Relaxed surfaces of C3Nb4CuBi (P3m1)

Miller indices refer to the conventional cell with roughly a = 3.2 Å, c = 13.8 Å. A slab's termination, or an adsorbate's site, needn't be the most stable one. Unless it was free, the lattice is the bulk crystal's, which may come from another functional.

A (0001) slab (2 Bi, 6 C, 2 Cu and 8 Nb atoms), relaxed in r2SCAN with the first 12 atoms held:
18
Lattice="3.1858 0 0 0 5.518 0 0 0 29.3346" pbc="T T F"
C 0 1.839 11.138
C 1.593 4.598 11.138
Nb 1.593 0.92 12.429
Nb 0 3.679 12.429
C 0 0 13.749
C 1.593 2.759 13.749
Nb 0 1.839 15.078
Nb 1.593 4.598 15.078
C 1.593 0.92 16.373
C 0 3.679 16.373
Nb 0 0 17.528
Nb 1.593 2.759 17.528
Bi 1.593 0.908 7.609
Nb 1.593 2.777 9.989
Nb 0 5.493 9.992
Cu 0 1.835 19.513
Cu 1.593 0.074 19.63
Bi 0 3.963 20.902

A (0001) slab with H added as an adsorbate (4 Bi, 12 C, 4 Cu, 1 H and 16 Nb atoms), relaxed in r2SCAN with the first 30 atoms held:
37
Lattice="3.1858 5.518 0 -3.1858 5.518 0 0 0 29.3346" pbc="T T F"
Bi 0 3.963 7.183
Bi 0 9.481 7.183
Cu -1.593 5.592 8.454
Cu 1.593 5.592 8.454
Cu 0 1.835 8.572
Cu 0 7.353 8.572
Nb 0 0 10.556
Nb -1.593 2.759 10.556
Nb 1.593 2.759 10.556
Nb 0 5.518 10.556
C 0 3.679 11.711
C -1.593 6.438 11.711
C 1.593 6.438 11.711
C 0 9.197 11.711
Nb 0 1.839 13.007
Nb -1.593 4.598 13.007
Nb 1.593 4.598 13.007
Nb 0 7.357 13.007
C 0 0 14.335
C -1.593 2.759 14.335
C 1.593 2.759 14.335
C 0 5.518 14.335
Nb 0 3.679 15.655
Nb -1.593 6.438 15.655
Nb 1.593 6.438 15.655
Nb 0 9.197 15.655
C 0 1.839 16.947
C -1.593 4.598 16.947
C 1.593 4.598 16.947
C 0 7.357 16.947
Nb -1.594 2.764 18.133
Nb 1.587 2.762 18.1
Nb -0.004 5.516 18.13
Nb 3.173 5.525 18.083
H 0.019 3.667 18.992
Bi 1.598 6.43 20.518
Bi -1.852 4.751 20.557

A (0001) slab with H added as an adsorbate (4 Bi, 12 C, 4 Cu, 1 H and 16 Nb atoms), relaxed in r2SCAN with the first 30 atoms held:
37
Lattice="3.1858 5.518 0 -3.1858 5.518 0 0 0 29.3346" pbc="T T F"
Bi 0 3.963 7.183
Bi 0 9.481 7.183
Cu -1.593 5.592 8.454
Cu 1.593 5.592 8.454
Cu 0 1.835 8.572
Cu 0 7.353 8.572
Nb 0 0 10.556
Nb -1.593 2.759 10.556
Nb 1.593 2.759 10.556
Nb 0 5.518 10.556
C 0 3.679 11.711
C -1.593 6.438 11.711
C 1.593 6.438 11.711
C 0 9.197 11.711
Nb 0 1.839 13.007
Nb -1.593 4.598 13.007
Nb 1.593 4.598 13.007
Nb 0 7.357 13.007
C 0 0 14.335
C -1.593 2.759 14.335
C 1.593 2.759 14.335
C 0 5.518 14.335
Nb 0 3.679 15.655
Nb -1.593 6.438 15.655
Nb 1.593 6.438 15.655
Nb 0 9.197 15.655
C 0 1.839 16.947
C -1.593 4.598 16.947
C 1.593 4.598 16.947
C 0 7.357 16.947
Nb -1.593 2.76 18.11
Nb 1.593 2.764 18.083
Nb -3.162 5.496 18.147
Nb -0.024 5.496 18.147
H -1.593 4.526 19.229
Bi 1.593 4.624 20.538
Bi -1.593 6.805 20.563

A (0001) slab with H added as an adsorbate (4 Bi, 12 C, 4 Cu, 1 H and 16 Nb atoms), relaxed in r2SCAN with the first 30 atoms held:
37
Lattice="3.1858 5.518 0 -3.1858 5.518 0 0 0 29.3346" pbc="T T F"
Bi 0 3.963 7.183
Bi 0 9.481 7.183
Cu -1.593 5.592 8.454
Cu 1.593 5.592 8.454
Cu 0 1.835 8.572
Cu 0 7.353 8.572
Nb 0 0 10.556
Nb -1.593 2.759 10.556
Nb 1.593 2.759 10.556
Nb 0 5.518 10.556
C 0 3.679 11.711
C -1.593 6.438 11.711
C 1.593 6.438 11.711
C 0 9.197 11.711
Nb 0 1.839 13.007
Nb -1.593 4.598 13.007
Nb 1.593 4.598 13.007
Nb 0 7.357 13.007
C 0 0 14.335
C -1.593 2.759 14.335
C 1.593 2.759 14.335
C 0 5.518 14.335
Nb 0 3.679 15.655
Nb -1.593 6.438 15.655
Nb 1.593 6.438 15.655
Nb 0 9.197 15.655
C 0 1.839 16.947
C -1.593 4.598 16.947
C 1.593 4.598 16.947
C 0 7.357 16.947
Nb -3.178 5.523 18.092
Nb -0.008 5.523 18.092
Nb -1.593 8.27 18.145
Nb 1.593 8.274 18.088
H 1.593 2.789 20.059
Bi 1.593 4.885 20.511
Bi -1.593 6.187 20.5

A (0001) slab (4 Bi, 12 C, 4 Cu and 16 Nb atoms), relaxed in r2SCAN with the first 30 atoms held:
36
Lattice="3.1858 5.518 0 -3.1858 5.518 0 0 0 29.3346" pbc="T T F"
Bi 0 3.963 7.183
Bi 0 9.481 7.183
Cu -1.593 5.592 8.454
Cu 1.593 5.592 8.454
Cu 0 1.835 8.572
Cu 0 7.353 8.572
Nb 0 0 10.556
Nb -1.593 2.759 10.556
Nb 1.593 2.759 10.556
Nb 0 5.518 10.556
C 0 3.679 11.711
C -1.593 6.438 11.711
C 1.593 6.438 11.711
C 0 9.197 11.711
Nb 0 1.839 13.007
Nb -1.593 4.598 13.007
Nb 1.593 4.598 13.007
Nb 0 7.357 13.007
C 0 0 14.335
C -1.593 2.759 14.335
C 1.593 2.759 14.335
C 0 5.518 14.335
Nb 0 3.679 15.655
Nb -1.593 6.438 15.655
Nb 1.593 6.438 15.655
Nb 0 9.197 15.655
C 0 1.839 16.947
C -1.593 4.598 16.947
C 1.593 4.598 16.947
C 0 7.357 16.947
Nb 1.592 2.76 18.095
Nb 0.001 5.518 18.102
Nb 3.184 5.518 18.103
Nb 1.592 8.275 18.104
Bi -1.591 4.602 20.496
Bi 1.592 6.437 20.492

A (0001) slab (4 Bi, 12 C, 4 Cu and 16 Nb atoms), relaxed in HSE06+D4 with the first 30 atoms held:
36
Lattice="3.1858 5.518 0 -3.1858 5.518 0 0 0 29.3346" pbc="T T F"
Bi 0 3.963 7.183
Bi 0 9.481 7.183
Cu -1.593 5.592 8.454
Cu 1.593 5.592 8.454
Cu 0 1.835 8.572
Cu 0 7.353 8.572
Nb 0 0 10.556
Nb -1.593 2.759 10.556
Nb 1.593 2.759 10.556
Nb 0 5.518 10.556
C 0 3.679 11.711
C -1.593 6.438 11.711
C 1.593 6.438 11.711
C 0 9.197 11.711
Nb 0 1.839 13.007
Nb -1.593 4.598 13.007
Nb 1.593 4.598 13.007
Nb 0 7.357 13.007
C 0 0 14.335
C -1.593 2.759 14.335
C 1.593 2.759 14.335
C 0 5.518 14.335
Nb 0 3.679 15.655
Nb -1.593 6.438 15.655
Nb 1.593 6.438 15.655
Nb 0 9.197 15.655
C 0 1.839 16.947
C -1.593 4.598 16.947
C 1.593 4.598 16.947
C 0 7.357 16.947
Nb -1.593 2.758 18.071
Nb 1.593 2.761 18.067
Nb 0.002 5.517 18.068
Nb 3.184 5.517 18.069
Bi -1.592 4.605 20.436
Bi 1.592 6.44 20.433

A (0001) slab with H added as an adsorbate (4 Bi, 12 C, 4 Cu, 1 H and 16 Nb atoms), relaxed in HSE06+D4 with the first 30 atoms held:
37
Lattice="3.1858 5.518 0 -3.1858 5.518 0 0 0 29.3346" pbc="T T F"
Bi 0 3.963 7.183
Bi 0 9.481 7.183
Cu -1.593 5.592 8.454
Cu 1.593 5.592 8.454
Cu 0 1.835 8.572
Cu 0 7.353 8.572
Nb 0 0 10.556
Nb -1.593 2.759 10.556
Nb 1.593 2.759 10.556
Nb 0 5.518 10.556
C 0 3.679 11.711
C -1.593 6.438 11.711
C 1.593 6.438 11.711
C 0 9.197 11.711
Nb 0 1.839 13.007
Nb -1.593 4.598 13.007
Nb 1.593 4.598 13.007
Nb 0 7.357 13.007
C 0 0 14.335
C -1.593 2.759 14.335
C 1.593 2.759 14.335
C 0 5.518 14.335
Nb 0 3.679 15.655
Nb -1.593 6.438 15.655
Nb 1.593 6.438 15.655
Nb 0 9.197 15.655
C 0 1.839 16.947
C -1.593 4.598 16.947
C 1.593 4.598 16.947
C 0 7.357 16.947
Nb 3.176 5.522 18.048
Nb -1.59 2.77 18.091
Nb 1.59 2.763 18.077
Nb -0.009 5.508 18.088
H 0.017 3.669 18.956
Bi -1.848 4.725 20.489
Bi 1.584 6.444 20.453
